Relaxed structures from a DFT study of the etch step (*N)2(*NH)Si(NH2) + HF(g) → (*N)2SiF(NH2)···*NH2 (HF adding across the Si-N back bond (to *NH), with a neighbouring group of the surface as the proton's relay) on β-Si3N4(0001) with 6.0 NH2 and 6.0 NH per nm²

They can include metastable forms and reference structures, such as a clean host or a free molecule. Learned potentials proposed many of the starting structures, and made any amorphous part.

A slab (FH46N69Si45), relaxed in r2SCAN+rVV10 with the first 60 atoms held:
161
Lattice="13.1581 0 0 -6.5791 11.3953 0 0 0 25" pbc="T T F"
H 10.907 0.976 6
H 6.859 1.361 6
H 1.971 1.461 6
H 4.328 4.775 6
H 0.28 5.159 6
H 8.55 5.26 6
H -2.251 8.573 6
H 6.859 8.958 6
H 1.971 9.058 6
H 4.546 1.866 6.36
H -0.657 2.727 6.36
H 9.269 3.005 6.359
H -2.033 5.664 6.36
H 5.922 6.525 6.36
H 2.689 6.803 6.359
H 4.546 9.463 6.36
H -0.657 10.323 6.36
H -3.89 10.602 6.359
N 8.772 0 7.197
Si 10.487 0.212 7.197
Si 7.731 1.379 7.197
Si 1.52 2.207 7.197
N -0.203 2.392 7.197
N 4.609 2.426 7.197
N 8.752 2.779 7.197
N 2.193 3.798 7.197
Si 3.908 4.011 7.197
Si 1.152 5.177 7.197
Si 8.099 6.006 7.197
N -1.97 6.225 7.197
N 6.376 6.191 7.197
N 2.173 6.577 7.197
N -4.386 7.597 7.197
Si -2.672 7.809 7.197
Si 7.731 8.975 7.197
Si 1.52 9.804 7.197
N -0.203 9.989 7.197
N 4.609 10.023 7.197
N -4.406 10.375 7.197
N 4.386 0 8.649
N 10.985 1.02 8.649
N 1.97 1.372 8.649
N 6.783 1.406 8.649
Si 5.059 1.591 8.649
Si -1.152 2.42 8.649
Si 9.251 3.586 8.649
N -2.193 3.799 8.649
N 4.406 4.818 8.649
N 0.203 5.205 8.649
N 8.549 5.171 8.649
Si -1.52 5.389 8.649
Si 5.427 6.218 8.649
Si 2.672 7.384 8.649
N 4.386 7.597 8.649
N -2.173 8.617 8.649
N 1.97 8.969 8.649
N 6.782 9.003 8.649
Si 5.059 9.188 8.649
Si -1.152 10.017 8.649
Si -3.908 11.183 8.649
Si 10.49 0.199 10.101
Si 7.737 1.388 10.102
Si 1.512 2.209 10.101
N -0.217 2.394 10.099
N 4.619 2.412 10.095
N 8.759 2.791 10.095
N 2.195 3.8 10.114
Si 3.916 3.998 10.101
Si 1.161 5.186 10.093
Si 8.084 6.009 10.101
N -1.964 6.212 10.093
N 6.36 6.193 10.096
N 2.178 6.593 10.098
N -4.386 7.598 10.13
Si -2.666 7.799 10.102
Si 7.738 8.987 10.102
Si 1.505 9.803 10.103
N -0.219 9.987 10.095
N 4.617 10.009 10.096
N -4.397 10.388 10.095
N 2.191 11.393 10.129
N 1.968 1.381 11.55
N 0.21 5.208 11.542
N 10.975 1.007 11.556
N 6.796 1.418 11.556
Si 5.075 1.588 11.559
Si -1.169 2.407 11.551
Si 9.241 3.605 11.553
N 4.411 4.801 11.552
N 8.533 5.178 11.555
Si -1.509 5.386 11.553
Si 5.415 6.202 11.559
Si 2.662 7.399 11.563
N -2.167 8.599 11.557
N 1.953 8.975 11.56
N 6.795 9.013 11.557
Si 5.076 9.179 11.556
Si -1.162 10.005 11.558
Si -3.912 11.2 11.557
N 4.387 -0.001 11.652
N 10.96 3.799 11.651
N 4.382 7.594 11.656
N -0.152 2.39 12.924
N 4.579 2.458 12.943
N 8.747 2.729 12.937
N 6.421 6.205 12.941
N -2.011 6.251 12.94
N -0.156 10.016 12.941
N 4.57 10.051 12.938
N -4.417 10.333 12.943
Si 10.473 0.22 13.014
Si 7.718 1.366 13.022
Si 1.545 2.201 13.02
Si 3.901 4.026 13.021
Si 1.159 5.144 12.983
Si 8.115 6.009 13.019
N 2.153 6.53 12.953
Si -2.679 7.826 13.021
Si 7.723 8.961 13.023
Si 1.539 9.808 13.025
N 2.194 3.789 13.11
N 8.771 0.007 13.183
N -4.384 7.598 13.18
H 4.173 1.832 13.637
H 9.476 2.746 13.645
H -2.441 5.629 13.623
H 2.927 6.448 13.617
H 6.069 6.86 13.638
H 4.15 9.42 13.621
H -3.67 10.303 13.636
H -0.498 10.693 13.622
H -0.677 2.522 13.777
N 6.727 1.293 14.433
N 4.271 4.928 14.434
N 8.682 5.179 14.431
N -2.241 8.725 14.428
N 6.726 8.877 14.43
N 2.118 8.99 14.429
N 10.953 1.077 14.457
N 2.081 1.437 14.461
N 0.265 5.198 14.503
H 6.059 2.033 14.589
H 8.31 4.253 14.591
H -0.472 4.503 14.561
H -0.2 6.093 14.623
H 1.858 8.026 14.577
H -1.265 8.946 14.565
H 6.045 9.608 14.575
H 1.798 0.494 14.674
H 5.232 5.124 14.666
H 11.906 0.925 14.761
H 10.333 0.888 15.234
H 3.703 4.705 15.245
H 7.2 1.029 15.284
H 2.103 2.04 15.275
H 8.627 5.736 15.273
H -2.678 8.419 15.285
H 7.212 8.647 15.285
H 2.089 9.522 15.287
H 1.244 4.723 15.595
F 1.879 4.315 16.254

A slab (FH46N69Si45), relaxed in r2SCAN+rVV10 with the first 60 atoms held:
161
Lattice="13.1581 0 0 -6.5791 11.3953 0 0 0 25" pbc="T T F"
H 10.907 0.976 6
H 6.859 1.361 6
H 1.971 1.461 6
H 4.328 4.775 6
H 0.28 5.159 6
H 8.55 5.26 6
H -2.251 8.573 6
H 6.859 8.958 6
H 1.971 9.058 6
H 4.546 1.866 6.36
H -0.657 2.727 6.36
H 9.269 3.005 6.359
H -2.033 5.664 6.36
H 5.922 6.525 6.36
H 2.689 6.803 6.359
H 4.546 9.463 6.36
H -0.657 10.323 6.36
H -3.89 10.602 6.359
N 8.772 0 7.197
Si 10.487 0.212 7.197
Si 7.731 1.379 7.197
Si 1.52 2.207 7.197
N -0.203 2.392 7.197
N 4.609 2.426 7.197
N 8.752 2.779 7.197
N 2.193 3.798 7.197
Si 3.908 4.011 7.197
Si 1.152 5.177 7.197
Si 8.099 6.006 7.197
N -1.97 6.225 7.197
N 6.376 6.191 7.197
N 2.173 6.577 7.197
N -4.386 7.597 7.197
Si -2.672 7.809 7.197
Si 7.731 8.975 7.197
Si 1.52 9.804 7.197
N -0.203 9.989 7.197
N 4.609 10.023 7.197
N -4.406 10.375 7.197
N 4.386 0 8.649
N 10.985 1.02 8.649
N 1.97 1.372 8.649
N 6.783 1.406 8.649
Si 5.059 1.591 8.649
Si -1.152 2.42 8.649
Si 9.251 3.586 8.649
N -2.193 3.799 8.649
N 4.406 4.818 8.649
N 0.203 5.205 8.649
N 8.549 5.171 8.649
Si -1.52 5.389 8.649
Si 5.427 6.218 8.649
Si 2.672 7.384 8.649
N 4.386 7.597 8.649
N -2.173 8.617 8.649
N 1.97 8.969 8.649
N 6.782 9.003 8.649
Si 5.059 9.188 8.649
Si -1.152 10.017 8.649
Si -3.908 11.183 8.649
Si 10.49 0.2 10.095
Si 7.736 1.385 10.102
Si 1.507 2.208 10.102
N -0.219 2.393 10.095
N 4.618 2.411 10.096
N 8.759 2.789 10.096
N 2.193 3.798 10.129
Si 3.914 3.997 10.102
Si 1.161 5.19 10.101
Si 8.085 6.01 10.099
N -1.961 6.213 10.094
N 6.36 6.188 10.095
N 2.181 6.593 10.097
N -4.386 7.598 10.124
Si -2.666 7.799 10.101
Si 7.739 8.987 10.103
Si 1.505 9.802 10.107
N -0.22 9.988 10.094
N 4.62 10.012 10.095
N -4.4 10.39 10.095
N 2.194 11.393 10.125
N 10.983 1.012 11.548
Si 9.245 3.607 11.548
N 1.947 1.375 11.558
N 6.795 1.406 11.555
Si 5.076 1.584 11.559
Si -1.165 2.414 11.554
N 4.409 4.799 11.556
N 0.217 5.215 11.555
N 8.541 5.184 11.553
Si -1.502 5.39 11.554
Si 5.413 6.204 11.555
Si 2.664 7.408 11.561
N -2.173 8.6 11.554
N 1.953 8.98 11.563
N 6.799 9.006 11.557
Si 5.081 9.18 11.552
Si -1.163 10.003 11.556
Si -3.915 11.196 11.559
N -2.194 3.803 11.652
N 4.387 7.596 11.652
N -2.196 11.393 11.652
N -0.166 2.426 12.947
N 4.57 2.454 12.941
N 8.722 2.735 12.921
N 6.42 6.206 12.937
N -2.013 6.257 12.936
N 2.173 6.525 12.94
N -0.157 9.998 12.931
N 4.588 10.065 12.926
N -4.418 10.324 12.942
Si 10.458 0.214 12.989
Si 7.713 1.358 13.027
Si 1.537 2.206 13.022
Si 3.897 4.023 13.02
Si 1.147 5.163 13.017
Si 8.114 6.013 13.012
Si -2.68 7.83 13.021
Si 7.715 8.959 13.032
Si 1.536 9.797 13.051
N 8.77 0.004 13.167
N 2.191 3.796 13.18
N -4.383 7.596 13.18
H 4.164 1.821 13.629
H -0.469 3.154 13.596
H -2.378 5.619 13.639
H 2.93 6.476 13.622
H 6.085 6.891 13.616
H -3.669 10.295 13.632
H 9.222 3.033 13.746
H 4.307 9.449 13.682
H -0.529 10.613 13.651
H 11.973 1.294 14.39
N 2.09 1.376 14.431
N 4.324 4.931 14.427
N 0.14 5.084 14.425
N 8.632 5.169 14.447
N -2.24 8.72 14.433
N 6.738 8.847 14.445
N 11.03 0.92 14.5
N 6.76 1.307 14.451
N 1.979 9.028 14.503
H 1.768 0.43 14.577
H 6.066 2.01 14.648
H 5.297 5.158 14.57
H -0.485 5.864 14.577
H 1.858 8.038 14.628
H -1.259 8.882 14.613
H 8.072 4.369 14.711
H 6.071 9.549 14.73
H 10.449 1.651 14.891
H 8.72 5.788 15.243
H 2.624 9.444 15.16
H 7.16 0.885 15.275
H 2.034 1.916 15.283
H 3.88 4.631 15.283
H 0.649 4.865 15.271
H -2.731 8.459 15.275
H 7.208 8.465 15.253
H 4.439 11.17 15.429
F 4.407 10.31 15.98

A slab (FH46N69Si45), relaxed in r2SCAN+rVV10 with the first 60 atoms held:
161
Lattice="13.1581 0 0 -6.5791 11.3953 0 0 0 25" pbc="T T F"
H 10.907 0.976 6
H 6.859 1.361 6
H 1.971 1.461 6
H 4.328 4.775 6
H 0.28 5.159 6
H 8.55 5.26 6
H -2.251 8.573 6
H 6.859 8.958 6
H 1.971 9.058 6
H 4.546 1.866 6.36
H -0.657 2.727 6.36
H 9.269 3.005 6.359
H -2.033 5.664 6.36
H 5.922 6.525 6.36
H 2.689 6.803 6.359
H 4.546 9.463 6.36
H -0.657 10.323 6.36
H -3.89 10.602 6.359
N 8.772 0 7.197
Si 10.487 0.212 7.197
Si 7.731 1.379 7.197
Si 1.52 2.207 7.197
N -0.203 2.392 7.197
N 4.609 2.426 7.197
N 8.752 2.779 7.197
N 2.193 3.798 7.197
Si 3.908 4.011 7.197
Si 1.152 5.177 7.197
Si 8.099 6.006 7.197
N -1.97 6.225 7.197
N 6.376 6.191 7.197
N 2.173 6.577 7.197
N -4.386 7.597 7.197
Si -2.672 7.809 7.197
Si 7.731 8.975 7.197
Si 1.52 9.804 7.197
N -0.203 9.989 7.197
N 4.609 10.023 7.197
N -4.406 10.375 7.197
N 4.386 0 8.649
N 10.985 1.02 8.649
N 1.97 1.372 8.649
N 6.783 1.406 8.649
Si 5.059 1.591 8.649
Si -1.152 2.42 8.649
Si 9.251 3.586 8.649
N -2.193 3.799 8.649
N 4.406 4.818 8.649
N 0.203 5.205 8.649
N 8.549 5.171 8.649
Si -1.52 5.389 8.649
Si 5.427 6.218 8.649
Si 2.672 7.384 8.649
N 4.386 7.597 8.649
N -2.173 8.617 8.649
N 1.97 8.969 8.649
N 6.782 9.003 8.649
Si 5.059 9.188 8.649
Si -1.152 10.017 8.649
Si -3.908 11.183 8.649
Si 10.503 0.193 10.107
Si 7.738 1.382 10.099
Si 1.518 2.193 10.139
N -0.221 2.406 10.109
N 4.62 2.414 10.09
N 8.754 2.787 10.09
N 2.191 3.79 10.118
Si 3.909 3.995 10.097
Si 1.159 5.177 10.096
Si 8.073 6.011 10.101
N -1.967 6.22 10.081
N 6.349 6.18 10.102
N 2.175 6.586 10.09
N 8.769 7.596 10.132
Si -2.669 7.803 10.099
Si 7.742 8.992 10.104
Si 1.508 9.799 10.104
N -0.213 9.989 10.091
N 4.628 10.007 10.101
N -4.39 10.384 10.087
N 2.203 11.392 10.14
Si 5.079 1.586 11.548
Si -1.228 2.45 11.505
Si 9.211 3.615 11.541
N 0.202 5.196 11.545
Si -1.513 5.406 11.535
Si -1.163 10.002 11.549
N 4.397 0.002 11.621
N 11.007 1.001 11.581
N 1.918 1.353 11.598
N 6.803 1.42 11.555
N 10.922 3.829 11.598
N 4.382 4.781 11.563
N 8.499 5.177 11.559
Si 5.398 6.177 11.567
Si 2.67 7.389 11.55
N 4.388 7.584 11.642
N -2.146 8.581 11.553
N 1.949 8.963 11.558
N 6.811 9.02 11.566
Si 5.091 9.165 11.558
Si -3.905 11.192 11.556
N 4.564 2.433 12.934
N 8.756 2.718 12.925
N -2.032 6.242 12.925
N 2.187 6.489 12.921
N -0.158 10.02 12.933
N 4.547 10.014 12.933
N -4.272 10.226 12.897
Si 10.477 0.182 13.027
Si 7.723 1.357 13.019
N -0.325 2.63 13.039
Si 3.798 3.962 12.996
Si 1.169 5.122 12.993
Si 8.093 6.001 13.029
N 6.398 6.203 12.957
Si -2.689 7.82 13.016
Si 7.755 8.967 13.026
Si 1.533 9.797 13.019
N 2.099 3.69 13.132
Si 1.392 1.959 13.191
N 8.769 7.572 13.199
N 2.192 11.392 13.186
H -0.43 3.587 13.408
F 0.456 0.522 13.535
H 4.121 1.781 13.581
H -2.438 5.604 13.606
H 2.946 6.432 13.601
H 6.062 6.894 13.628
H 4.136 9.379 13.615
H -3.559 10.245 13.619
H -0.505 10.687 13.62
H -0.919 2.092 13.699
H 9.428 2.84 13.672
N 6.73 1.308 14.427
N 4.237 4.884 14.401
N 0.131 5.113 14.384
N 8.644 5.146 14.438
N -2.206 8.68 14.439
N 6.742 8.912 14.426
N 2.09 8.954 14.419
N 11.027 0.988 14.474
H 6.027 2.024 14.541
H 5.217 5.094 14.529
H -0.494 5.893 14.527
H 1.797 7.995 14.538
H 6.124 9.703 14.537
H 8.202 4.256 14.622
H -1.219 8.864 14.551
N 2.248 1.604 14.658
H 11.886 0.611 14.857
H 2.044 0.762 15.171
H 10.337 1.109 15.2
H 2.699 2.316 15.205
H 0.559 4.793 15.241
H 7.181 1.058 15.294
H 3.797 4.614 15.269
H 8.621 5.724 15.269
H -2.617 8.334 15.295
H 7.252 8.734 15.28
H 2.045 9.473 15.285

A slab (FH46N69Si45), relaxed in r2SCAN+rVV10 with the first 60 atoms held:
161
Lattice="13.1581 0 0 -6.5791 11.3953 0 0 0 25" pbc="T T F"
H 10.907 0.976 6
H 6.859 1.361 6
H 1.971 1.461 6
H 4.328 4.775 6
H 0.28 5.159 6
H 8.55 5.26 6
H -2.251 8.573 6
H 6.859 8.958 6
H 1.971 9.058 6
H 4.546 1.866 6.36
H -0.657 2.727 6.36
H 9.269 3.005 6.359
H -2.033 5.664 6.36
H 5.922 6.525 6.36
H 2.689 6.803 6.359
H 4.546 9.463 6.36
H -0.657 10.323 6.36
H -3.89 10.602 6.359
N 8.772 0 7.197
Si 10.487 0.212 7.197
Si 7.731 1.379 7.197
Si 1.52 2.207 7.197
N -0.203 2.392 7.197
N 4.609 2.426 7.197
N 8.752 2.779 7.197
N 2.193 3.798 7.197
Si 3.908 4.011 7.197
Si 1.152 5.177 7.197
Si 8.099 6.006 7.197
N -1.97 6.225 7.197
N 6.376 6.191 7.197
N 2.173 6.577 7.197
N -4.386 7.597 7.197
Si -2.672 7.809 7.197
Si 7.731 8.975 7.197
Si 1.52 9.804 7.197
N -0.203 9.989 7.197
N 4.609 10.023 7.197
N -4.406 10.375 7.197
N 4.386 0 8.649
N 10.985 1.02 8.649
N 1.97 1.372 8.649
N 6.783 1.406 8.649
Si 5.059 1.591 8.649
Si -1.152 2.42 8.649
Si 9.251 3.586 8.649
N -2.193 3.799 8.649
N 4.406 4.818 8.649
N 0.203 5.205 8.649
N 8.549 5.171 8.649
Si -1.52 5.389 8.649
Si 5.427 6.218 8.649
Si 2.672 7.384 8.649
N 4.386 7.597 8.649
N -2.173 8.617 8.649
N 1.97 8.969 8.649
N 6.782 9.003 8.649
Si 5.059 9.188 8.649
Si -1.152 10.017 8.649
Si -3.908 11.183 8.649
Si 10.488 0.192 10.094
Si 7.734 1.381 10.098
N -0.215 2.39 10.095
N 4.621 2.414 10.091
N 8.765 2.78 10.094
N 2.195 3.782 10.123
Si 3.909 3.995 10.096
Si 1.168 5.17 10.095
Si 8.084 6.012 10.1
N -1.964 6.212 10.09
N 6.362 6.195 10.092
N 2.176 6.586 10.091
N -4.387 7.602 10.133
Si -2.666 7.799 10.099
Si 7.74 8.999 10.102
Si 1.499 9.801 10.1
N -0.224 9.99 10.096
N 4.619 10.01 10.097
N -4.408 10.405 10.096
N 2.194 11.39 10.125
Si 1.523 2.179 10.17
N 6.796 1.401 11.549
Si -1.196 2.405 11.495
Si 9.243 3.601 11.543
N 4.397 4.818 11.535
N 0.221 5.187 11.545
Si -1.491 5.385 11.539
Si 5.408 6.206 11.547
Si 2.662 7.398 11.55
N 4.374 0.011 11.647
N 10.988 0.99 11.564
Si 5.074 1.598 11.558
N -2.194 3.799 11.626
N 8.53 5.17 11.552
N 4.38 7.598 11.645
N -2.161 8.587 11.554
N 1.943 8.971 11.553
N 6.788 9.007 11.555
Si 5.072 9.176 11.556
Si -1.181 10.014 11.552
Si -3.938 11.229 11.569
N 1.89 1.38 11.675
N 4.622 2.491 12.934
N 8.761 2.708 12.918
N -2.018 6.236 12.916
N 6.411 6.198 12.931
N 2.161 6.545 12.938
N -0.18 10.011 12.941
N 4.551 10.033 12.949
N -4.34 10.213 12.892
Si 10.438 0.193 13.009
Si 7.709 1.362 13.018
N -0.245 2.416 12.993
Si 3.895 4.033 12.996
Si 1.157 5.171 13.015
Si 8.099 5.983 13.017
Si -2.682 7.798 13.006
Si 7.726 8.914 13.007
Si 1.512 9.793 13.014
N 2.195 3.808 13.134
N 8.776 7.554 13.191
N 2.166 11.386 13.155
Si 1.555 2.222 13.383
H -0.461 3.301 13.484
H -3.527 10.05 13.49
H -0.757 1.751 13.636
H 4.138 1.863 13.596
H -2.316 5.598 13.646
H 2.921 6.484 13.616
H 6.065 6.851 13.633
H 4.094 9.391 13.599
H -0.513 10.696 13.619
H 9.162 3.09 13.764
H 2.496 0.178 14.089
N 2.553 1.156 14.328
N 11.103 0.954 14.429
N 6.748 1.321 14.439
N 4.288 4.951 14.412
N 0.117 5.105 14.375
N -2.242 8.692 14.418
N 6.719 8.855 14.411
N 2.092 8.985 14.426
N 8.587 5.122 14.456
H 6.021 9.578 14.5
H 6.007 1.991 14.571
H 5.26 5.123 14.62
H -0.455 5.895 14.62
H 1.802 8.031 14.582
H -1.269 8.924 14.551
H 7.972 4.367 14.733
H 10.605 1.688 14.909
F 0.888 2.661 15.025
H 11.536 0.339 15.103
H 0.42 4.527 15.148
H 3.781 4.648 15.233
H 8.704 5.749 15.242
H 7.183 1.019 15.297
H 2.355 1.277 15.31
H -2.687 8.404 15.277
H 7.222 8.72 15.278
H 2.051 9.533 15.274

A slab (FH46N69Si45), relaxed in r2SCAN+rVV10 with the first 60 atoms held:
161
Lattice="13.1581 0 0 -6.5791 11.3953 0 0 0 25" pbc="T T F"
H 10.907 0.976 6
H 6.859 1.361 6
H 1.971 1.461 6
H 4.328 4.775 6
H 0.28 5.159 6
H 8.55 5.26 6
H -2.251 8.573 6
H 6.859 8.958 6
H 1.971 9.058 6
H 4.546 1.866 6.36
H -0.657 2.727 6.36
H 9.269 3.005 6.359
H -2.033 5.664 6.36
H 5.922 6.525 6.36
H 2.689 6.803 6.359
H 4.546 9.463 6.36
H -0.657 10.323 6.36
H -3.89 10.602 6.359
N 8.772 0 7.197
Si 10.487 0.212 7.197
Si 7.731 1.379 7.197
Si 1.52 2.207 7.197
N -0.203 2.392 7.197
N 4.609 2.426 7.197
N 8.752 2.779 7.197
N 2.193 3.798 7.197
Si 3.908 4.011 7.197
Si 1.152 5.177 7.197
Si 8.099 6.006 7.197
N -1.97 6.225 7.197
N 6.376 6.191 7.197
N 2.173 6.577 7.197
N -4.386 7.597 7.197
Si -2.672 7.809 7.197
Si 7.731 8.975 7.197
Si 1.52 9.804 7.197
N -0.203 9.989 7.197
N 4.609 10.023 7.197
N -4.406 10.375 7.197
N 4.386 0 8.649
N 10.985 1.02 8.649
N 1.97 1.372 8.649
N 6.783 1.406 8.649
Si 5.059 1.591 8.649
Si -1.152 2.42 8.649
Si 9.251 3.586 8.649
N -2.193 3.799 8.649
N 4.406 4.818 8.649
N 0.203 5.205 8.649
N 8.549 5.171 8.649
Si -1.52 5.389 8.649
Si 5.427 6.218 8.649
Si 2.672 7.384 8.649
N 4.386 7.597 8.649
N -2.173 8.617 8.649
N 1.97 8.969 8.649
N 6.782 9.003 8.649
Si 5.059 9.188 8.649
Si -1.152 10.017 8.649
Si -3.908 11.183 8.649
Si 10.488 0.192 10.094
Si 7.733 1.381 10.098
N -0.215 2.39 10.095
N 4.62 2.414 10.091
N 8.765 2.78 10.094
N 2.195 3.781 10.123
Si 3.909 3.995 10.096
Si 1.168 5.17 10.095
Si 8.084 6.012 10.1
N -1.964 6.212 10.09
N 6.362 6.195 10.092
N 2.177 6.585 10.09
N -4.387 7.602 10.133
Si -2.666 7.799 10.099
Si 7.74 8.999 10.102
Si 1.498 9.801 10.099
N -0.224 9.99 10.096
N 4.619 10.01 10.097
N -4.408 10.405 10.096
N 2.194 11.39 10.124
Si 1.522 2.179 10.171
N 6.795 1.401 11.549
Si -1.197 2.406 11.496
Si 9.243 3.601 11.543
N 4.398 4.816 11.535
N 0.222 5.188 11.545
Si -1.49 5.385 11.539
Si 5.409 6.205 11.547
Si 2.663 7.398 11.548
N 4.373 0.011 11.646
N 10.987 0.99 11.564
Si 5.073 1.597 11.559
N -2.194 3.8 11.626
N 8.53 5.17 11.552
N 4.382 7.597 11.644
N -2.161 8.587 11.553
N 1.944 8.971 11.552
N 6.788 9.008 11.556
Si 5.073 9.176 11.555
Si -1.182 10.013 11.552
Si -3.939 11.23 11.569
N 1.888 1.38 11.677
N 4.618 2.489 12.935
N 8.76 2.708 12.918
N -2.019 6.236 12.915
N 6.411 6.198 12.932
N 2.165 6.546 12.936
N -0.18 10.01 12.94
N 4.551 10.031 12.949
N -4.338 10.212 12.891
Si 10.437 0.191 13.007
Si 7.709 1.362 13.017
N -0.249 2.418 12.996
Si 3.893 4.031 12.996
Si 1.159 5.174 13.015
Si 8.1 5.983 13.018
Si -2.682 7.798 13.006
Si 7.726 8.915 13.008
Si 1.511 9.792 13.013
N 2.193 3.808 13.133
N 8.776 7.555 13.192
N 2.165 11.386 13.154
Si 1.552 2.224 13.384
H -0.462 3.305 13.485
H -3.525 10.051 13.488
H -0.765 1.757 13.642
H 4.135 1.861 13.598
H -2.312 5.598 13.647
H 2.925 6.484 13.615
H 6.065 6.851 13.633
H 4.092 9.389 13.597
H -0.513 10.695 13.618
H 9.158 3.092 13.764
H 2.488 0.176 14.087
N 2.541 1.153 14.332
N 11.099 0.951 14.43
N 6.75 1.321 14.44
N 4.287 4.949 14.412
N 0.123 5.118 14.377
N -2.24 8.693 14.417
N 6.721 8.859 14.411
N 2.092 8.985 14.425
N 8.588 5.122 14.456
H 6.02 9.579 14.5
H 6.007 1.989 14.573
H 5.259 5.12 14.62
H -0.452 5.907 14.618
H 1.803 8.03 14.582
H -1.266 8.922 14.55
H 7.971 4.369 14.736
H 10.58 1.669 14.914
F 0.887 2.67 15.026
H 11.529 0.334 15.104
H 0.417 4.537 15.15
H 3.779 4.649 15.233
H 8.71 5.749 15.241
H 7.184 1.016 15.297
H 2.329 1.269 15.312
H -2.69 8.414 15.276
H 7.22 8.718 15.279
H 2.052 9.534 15.273

A slab (FH46N69Si45), relaxed in r2SCAN+rVV10 with the first 60 atoms held:
161
Lattice="13.1581 0 0 -6.5791 11.3953 0 0 0 25" pbc="T T F"
H 10.907 0.976 6
H 6.859 1.361 6
H 1.971 1.461 6
H 4.328 4.775 6
H 0.28 5.159 6
H 8.55 5.26 6
H -2.251 8.573 6
H 6.859 8.958 6
H 1.971 9.058 6
H 4.546 1.866 6.36
H -0.657 2.727 6.36
H 9.268 3.005 6.359
H -2.033 5.664 6.36
H 5.922 6.525 6.36
H 2.69 6.803 6.359
H 4.546 9.463 6.36
H -0.657 10.323 6.36
H -3.89 10.602 6.359
N 8.772 0 7.197
Si 10.487 0.212 7.197
Si 7.731 1.378 7.197
Si 1.52 2.207 7.197
N -0.203 2.392 7.197
N 4.609 2.426 7.197
N 8.752 2.779 7.197
N 2.193 3.798 7.197
Si 3.908 4.011 7.197
Si 1.152 5.177 7.197
Si 8.099 6.006 7.197
N -1.97 6.225 7.197
N 6.376 6.19 7.197
N 2.173 6.577 7.197
N -4.386 7.597 7.197
Si -2.672 7.809 7.197
Si 7.731 8.975 7.197
Si 1.52 9.804 7.197
N -0.203 9.989 7.197
N 4.609 10.023 7.197
N -4.406 10.375 7.197
N 4.386 0 8.649
N 10.985 1.02 8.649
N 1.97 1.372 8.649
N 6.782 1.406 8.649
Si 5.059 1.591 8.649
Si -1.152 2.42 8.649
Si 9.251 3.586 8.649
N -2.193 3.798 8.649
N 4.406 4.818 8.649
N 0.203 5.205 8.649
N 8.549 5.171 8.649
Si -1.52 5.39 8.649
Si 5.427 6.218 8.649
Si 2.672 7.384 8.649
N 4.386 7.597 8.649
N -2.173 8.617 8.649
N 1.97 8.969 8.649
N 6.782 9.003 8.649
Si 5.059 9.188 8.649
Si -1.152 10.017 8.649
Si -3.908 11.183 8.649
Si 10.503 0.194 10.108
Si 7.738 1.382 10.099
Si 1.518 2.193 10.139
N -0.221 2.406 10.109
N 4.62 2.414 10.09
N 8.753 2.788 10.09
N 2.19 3.79 10.118
Si 3.909 3.995 10.098
Si 1.159 5.178 10.096
Si 8.073 6.011 10.101
N -1.968 6.22 10.081
N 6.349 6.18 10.102
N 2.175 6.586 10.091
N 8.769 7.596 10.132
Si -2.669 7.803 10.099
Si 7.741 8.992 10.104
Si 1.508 9.8 10.104
N -0.213 9.989 10.091
N 4.627 10.008 10.101
N -4.39 10.384 10.088
N 2.203 11.392 10.14
Si 5.078 1.586 11.548
Si -1.228 2.45 11.505
Si 9.211 3.615 11.542
N 0.202 5.197 11.545
Si -1.513 5.407 11.536
Si -1.164 10.002 11.55
N 4.396 0.002 11.622
N 11.007 1.001 11.581
N 1.917 1.353 11.599
N 6.802 1.42 11.555
N 10.922 3.829 11.599
N 4.381 4.781 11.563
N 8.5 5.178 11.559
Si 5.398 6.177 11.568
Si 2.67 7.389 11.551
N 4.388 7.584 11.643
N -2.147 8.581 11.554
N 1.949 8.963 11.558
N 6.81 9.019 11.566
Si 5.091 9.166 11.558
Si -3.905 11.192 11.557
N 4.565 2.434 12.934
N 8.755 2.718 12.925
N -2.031 6.242 12.926
N 2.186 6.49 12.921
N -0.158 10.018 12.934
N 4.548 10.016 12.933
N -4.272 10.226 12.898
Si 10.476 0.183 13.027
Si 7.722 1.357 13.019
N -0.325 2.629 13.039
Si 3.798 3.962 12.996
Si 1.169 5.122 12.993
Si 8.093 6 13.03
N 6.398 6.201 12.958
Si -2.689 7.82 13.017
Si 7.755 8.966 13.027
Si 1.533 9.797 13.019
N 2.099 3.69 13.132
Si 1.392 1.96 13.193
N 8.769 7.572 13.199
N 2.192 11.392 13.186
H -0.43 3.586 13.408
F 0.458 0.523 13.54
H 4.124 1.781 13.581
H -2.437 5.604 13.607
H 2.943 6.436 13.603
H 6.061 6.89 13.63
H 4.14 9.38 13.617
H -3.559 10.244 13.619
H -0.506 10.684 13.622
H -0.919 2.091 13.698
H 9.426 2.842 13.673
N 6.731 1.308 14.428
N 4.235 4.883 14.403
N 0.132 5.112 14.385
N 8.645 5.144 14.439
N -2.207 8.68 14.44
N 6.742 8.912 14.427
N 2.09 8.956 14.42
N 11.026 0.991 14.473
H 6.031 2.026 14.548
H 5.215 5.089 14.539
H -0.492 5.892 14.532
H 1.794 7.998 14.545
H 6.129 9.707 14.541
H 8.201 4.255 14.624
H -1.22 8.86 14.556
N 2.245 1.609 14.662
H 11.882 0.615 14.862
H 2.051 0.764 15.173
H 10.335 1.129 15.195
H 2.712 2.316 15.202
H 0.559 4.786 15.241
H 7.181 1.048 15.293
H 3.786 4.619 15.268
H 8.625 5.722 15.269
H -2.624 8.337 15.294
H 7.254 8.73 15.28
H 2.054 9.478 15.284
